Relaxed structures from a DFT study of the asymmetric 21.8° grain boundary (1 -5 3)/(1 -17 5) (Σ21) in CsCl-type NiAl

They can include metastable forms and reference structures, such as a clean host or a free molecule. Learned potentials proposed many of the starting structures, and made any amorphous part.

A form of the boundary (184 Al and 184 Ni atoms), relaxed in r2SCAN:
368
Lattice="10.7152 0 0.0041 5.3576 13.584 0.0058 -4.9923 2.9498 30.3383" pbc="T T T"
Al 5.358 0 0.004
Al 10.708 4.539 0.092
Ni 7.656 8.144 0.234
Ni 13.025 12.703 0.223
Ni 2.298 3.604 0.301
Al 4.596 11.779 0.431
Al 4.605 2.691 0.497
Al 9.949 7.255 0.538
Ni 6.912 1.805 0.745
Ni 6.889 10.871 0.685
Ni 12.261 6.342 0.777
Al 3.843 5.411 0.95
Al 9.184 0.923 0.974
Al 9.181 9.977 0.99
Ni 6.142 4.513 1.201
Ni 6.133 13.588 1.208
Ni 11.467 9.08 1.286
Al 3.05 8.171 1.434
Al 8.421 3.622 1.493
Al 8.432 12.674 1.5
Ni 5.378 7.256 1.629
Ni 10.722 2.712 1.747
Ni 10.711 11.755 1.777
Al 7.657 6.335 1.942
Al 13.004 10.883 1.914
Al 2.315 1.779 2.004
Ni 4.618 9.987 2.043
Ni 4.612 0.862 2.248
Ni 9.941 5.424 2.27
Al 6.895 9.083 2.371
Al 1.518 4.524 2.49
Al 12.25 13.546 2.455
Ni 14.582 12.706 2.553
Ni 3.821 3.586 2.7
Ni 9.165 8.174 2.699
Al 6.141 2.674 2.912
Al 11.445 7.251 2.946
Al 6.16 11.801 2.867
Ni 3.073 6.335 3.099
Ni 8.434 1.79 3.18
Ni 8.392 10.871 3.191
Al 5.362 5.455 3.328
Al 0.037 0.872 3.388
Al 10.681 9.95 3.504
Ni 12.959 9.1 3.628
Ni 7.64 4.499 3.674
Al 4.597 8.185 3.729
Ni 7.701 13.553 3.785
Al 9.924 3.616 3.939
Al 9.977 12.601 3.985
Ni 6.89 7.319 4.058
Ni 1.494 2.676 4.17
Al 3.893 10.906 4.15
Ni 12.241 11.671 4.19
Al 3.845 1.806 4.447
Al 9.155 6.364 4.385
Ni 6.158 10.022 4.527
Ni 6.131 0.843 4.662
Ni 11.382 5.433 4.718
Al 13.808 13.516 4.772
Al 3.011 4.472 4.851
Al 8.404 9.103 4.898
Ni 5.433 3.674 4.988
Ni 5.476 12.663 5.078
Al 2.189 7.267 5.188
Ni 10.657 8.182 5.225
Al 7.719 2.674 5.448
Ni 4.509 6.413 5.412
Ni 10.01 1.726 5.486
Al 7.726 11.748 5.504
Ni 3.806 9.15 5.719
Al 6.804 5.587 5.777
Ni 9.994 10.702 5.872
Al 1.632 0.988 5.977
Ni 9.041 4.624 6.087
Al 6.066 8.245 6.193
Ni 13.929 11.613 6.248
Ni 9.287 13.481 6.158
Al 0.555 3.64 6.436
Al 11.547 12.409 6.434
Ni 8.369 7.296 6.451
Al 12.32 9.76 6.587
Al 5.434 1.935 6.723
Al 5.456 10.83 6.717
Ni 2.179 5.483 6.84
Ni 12.956 14.223 6.899
Al 10.683 6.316 7.007
Al 4.539 4.56 7.064
Al 4.554 13.525 7.149
Ni 7.733 9.9 7.188
Al 3.532 7.421 7.335
Ni 6.906 3.958 7.459
Al 9.928 8.778 7.604
Ni 9.029 2.368 7.675
Ni 2.569 3.149 7.668
Ni 6.811 12.801 7.762
Ni 5.684 6.6 7.857
Ni 3.779 9.66 8.133
Al 9.085 11.807 8.06
Al 3.24 0.977 8.243
Ni 10.903 13.733 8.302
Ni 13.096 12.003 8.399
Al 0.586 1.917 8.479
Al 9.263 4.475 8.539
Ni 1.538 8.021 8.59
Al 7.858 6.818 8.733
Ni 4.865 2.898 8.764
Al 6.16 9.081 8.846
Ni 11.004 10.534 8.773
Ni 3.339 5.536 8.896
Ni 0.943 4.353 9.111
Al 4.739 11.642 9.128
Al 13.841 14.062 9.288
Al 7.147 2.722 9.437
Ni 10.153 6.597 9.465
Al 5.627 5.05 9.607
Ni 8.596 9.033 9.638
Al 3.963 7.689 9.802
Ni 7.142 11.251 9.779
Al 2.389 10.114 9.935
Ni 5.534 13.712 10.034
Ni 9.483 2.562 10.227
Al 3.159 3.575 10.237
Al 11.632 12.496 10.187
Al 4.834 1.199 10.38
Ni 7.915 5.013 10.485
Al 1.685 6.252 10.452
Ni 6.27 7.278 10.541
Al 10.87 8.668 10.544
Ni 4.726 9.787 10.718
Al 9.395 11.031 10.768
Al 7.844 13.38 10.853
Ni 3.242 12.252 10.978
Al 0.98 2.22 11.152
Al 10.214 4.707 11.2
Ni 5.543 3.33 11.299
Ni 12.473 14.597 11.253
Ni 3.99 5.795 11.389
Al 8.617 7.15 11.384
Al 7.051 9.482 11.54
Ni 2.419 8.33 11.608
Al 5.58 11.884 11.746
Ni 11.626 10.684 11.801
Ni 10.119 13.044 12.029
Al 4.073 14.333 11.966
Ni 3.236 1.875 12.082
Al 7.882 3.161 12.119
Ni 1.764 4.337 12.112
Al 6.305 5.53 12.282
Ni 10.89 6.83 12.285
Al 4.763 7.963 12.429
Ni 9.346 9.218 12.454
Al 3.245 10.4 12.64
Ni 7.861 11.592 12.618
Ni 6.367 13.967 12.802
Ni -0.551 2.895 12.949
Al 12.439 12.77 12.864
Al 5.544 1.589 13.025
Al 4.011 4.02 13.081
Ni 8.636 5.313 13.117
Al 2.473 6.466 13.211
Ni 7.073 7.68 13.278
Al 0.921 8.888 13.432
Ni 5.551 10.073 13.445
Al 10.12 11.255 13.638
Ni 4.047 12.504 13.647
Al 8.598 13.675 13.775
Al 1.716 2.541 13.863
Ni 13.218 14.914 13.861
Ni 6.296 3.724 13.968
Al 0.211 4.989 13.967
Ni 4.753 6.156 14.1
Al 9.369 7.408 14.167
Ni 3.236 8.566 14.313
Al 7.833 9.785 14.352
Ni 1.714 10.952 14.544
Al 6.323 12.176 14.523
Ni 10.893 13.355 14.693
Al 4.811 14.623 14.657
Ni 3.991 2.235 14.784
Al 8.602 3.47 14.82
Ni 2.491 4.67 14.9
Al 7.057 5.864 14.999
Ni 0.963 7.07 15.054
Al 5.546 8.271 15.18
Ni 10.118 9.464 15.294
Al 4.024 10.67 15.349
Ni 8.59 11.864 15.449
Al 2.478 13.064 15.529
Ni 7.09 14.298 15.564
Al 6.269 1.911 15.691
Ni 0.187 3.179 15.655
Al 4.758 4.358 15.826
Ni 9.367 5.582 15.804
Al 3.248 6.749 15.996
Ni 7.844 7.967 16.035
Al 1.711 9.126 16.182
Ni 6.327 10.378 16.248
Al 10.869 11.545 16.381
Ni 4.784 12.81 16.38
Ni -2.138 1.62 16.487
Al 9.364 13.993 16.485
Al 2.482 2.858 16.573
Ni 7.033 4.03 16.701
Al 0.96 5.279 16.71
Ni 5.53 6.461 16.903
Al 10.159 7.646 16.917
Ni 4.007 8.854 17.07
Al 8.608 10.067 17.137
Ni 2.444 11.221 17.231
Al 7.07 12.514 17.268
Al 5.536 14.945 17.324
Ni 11.631 13.639 17.399
Ni 4.713 2.566 17.546
Al -1.359 3.764 17.484
Ni 3.219 4.942 17.73
Al 7.836 6.134 17.708
Ni 1.735 7.316 17.894
Al 6.317 8.571 17.919
Ni 0.191 9.703 18.063
Al 4.776 11.004 18.066
Ni 9.316 12.197 18.237
Al 3.198 13.373 18.23
Ni 0.961 3.489 18.319
Ni 7.844 14.659 18.267
Al 7.008 2.201 18.382
Ni -0.546 5.85 18.547
Al 5.5 4.65 18.602
Ni 8.661 8.203 18.741
Al 4.03 7.051 18.809
Al 2.463 9.383 18.964
Ni 7.091 10.739 18.959
Ni 5.538 13.204 19.05
Ni -1.393 1.937 19.095
Al 0.867 11.826 19.148
Al 10.101 14.314 19.196
Ni 7.838 4.282 19.37
Al 3.237 3.154 19.496
Al 1.686 5.502 19.58
Ni 6.355 6.747 19.63
Al 0.211 7.866 19.804
Ni 4.81 9.256 19.807
Al 9.395 10.282 19.897
Ni 3.165 11.52 19.863
Al 6.246 15.334 19.968
Al 7.922 12.959 20.111
Ni 1.597 13.972 20.121
Al -0.552 4.038 20.161
Ni 5.547 2.822 20.315
Al 8.691 6.42 20.413
Al 7.117 8.844 20.546
Ni 3.938 5.283 20.57
Ni 2.485 7.501 20.71
Al 5.454 11.484 20.741
Ni 0.927 9.937 20.883
Al 3.934 13.812 20.911
Al -2.76 2.472 21.06
Al 6.341 4.892 21.221
Ni 10.137 12.181 21.237
Al 4.92 7.453 21.502
Ni 7.741 10.997 21.452
Ni 0.076 6 21.576
Al 3.222 9.716 21.615
Ni 6.215 13.636 21.585
Ni 9.543 8.513 21.759
Al 1.817 12.059 21.81
Ni -2.015 4.531 21.949
Al 10.494 14.616 21.869
Ni 0.177 2.801 22.046
Al 7.84 15.557 22.105
Ni 7.302 6.874 22.216
Al 1.995 4.727 22.289
Ni 5.396 9.934 22.491
Ni 4.269 3.733 22.586
Al 1.152 7.756 22.745
Ni 8.512 13.385 22.681
Ni 2.052 14.166 22.674
Ni 4.174 12.576 22.889
Al 7.548 9.113 23.013
Al 6.526 3.008 23.2
Ni 3.348 6.634 23.16
Al 0.397 10.218 23.342
Al 6.542 11.973 23.284
Ni -1.875 2.311 23.45
Ni 8.901 11.05 23.508
Al 5.624 5.704 23.631
Al 5.646 14.599 23.626
Al -1.24 6.774 23.762
Al -0.467 4.125 23.914
Ni 2.711 9.237 23.897
Al 10.525 12.893 23.912
Ni -2.848 4.92 24.101
Ni 1.794 3.052 24.19
Al 5.014 8.288 24.155
Ni 2.04 11.91 24.262
Al 9.448 15.546 24.372
Ni 1.087 5.832 24.476
Ni 7.275 7.383 24.63
Al 4.277 10.947 24.571
Al 3.355 4.786 24.844
Ni 6.572 10.121 24.936
Al 3.361 13.859 24.9
Ni 1.071 14.808 24.862
Ni 0.423 8.352 25.123
Al 8.892 9.267 25.16
Ni 5.605 3.871 25.27
Ni 5.647 12.859 25.361
Al 2.677 7.43 25.451
Al 8.069 12.062 25.497
Al -2.728 3.018 25.576
Ni -0.301 11.101 25.631
Ni 4.949 15.691 25.686
Ni 4.923 6.512 25.821
Al 7.235 14.728 25.901
Al 1.925 10.17 25.963
Ni -1.161 4.863 26.159
Al 7.187 5.628 26.198
Ni 9.586 13.858 26.178
Ni 4.19 9.215 26.29
Al 1.104 3.933 26.363
Al 1.156 12.918 26.409
Ni 3.38 2.981 26.563
Al 6.484 8.349 26.619
Ni -1.878 7.434 26.72
Ni 3.441 12.034 26.674
Al 0.399 6.584 26.845
Al 5.718 11.079 27.02
Al 11.043 15.661 26.96
Ni 2.688 5.662 27.157
Ni 8.008 10.199 27.249
Ni 2.647 14.744 27.168
Al -0.365 9.282 27.402
Al 4.94 13.86 27.436
Al 4.921 4.733 27.481
Ni 1.915 8.36 27.649
Ni 7.259 12.948 27.648
Ni -3.502 3.827 27.795
Al -1.17 2.987 27.893
Al 9.562 12.009 27.859
Al 4.185 7.451 27.977
Ni 1.139 11.11 28.079
Ni 6.468 15.672 28.1
Ni 6.462 6.547 28.305
Al 8.765 14.755 28.344
Al -1.923 5.65 28.434
Al 3.423 10.199 28.407
Ni 0.37 4.779 28.572
Ni 0.358 13.822 28.602
Ni 5.702 9.278 28.719
Al 2.648 3.86 28.848
Al 8.031 8.363 28.914
Al 2.66 12.911 28.855
Ni 4.947 2.946 29.14
Ni -0.386 7.453 29.062
Ni 4.939 12.021 29.148
Al 1.9 6.557 29.359
Al 7.237 11.123 29.399
Al 1.897 15.611 29.375
Ni -1.181 10.191 29.571
Ni 4.169 14.729 29.603
Ni 4.192 5.662 29.663
Al 1.131 9.278 29.811
Al 6.484 4.755 29.917
Al 6.476 13.843 29.851
Ni 8.782 12.93 30.047
Ni -1.945 3.831 30.126
Ni 3.424 8.39 30.114
Al 0.372 11.995 30.256
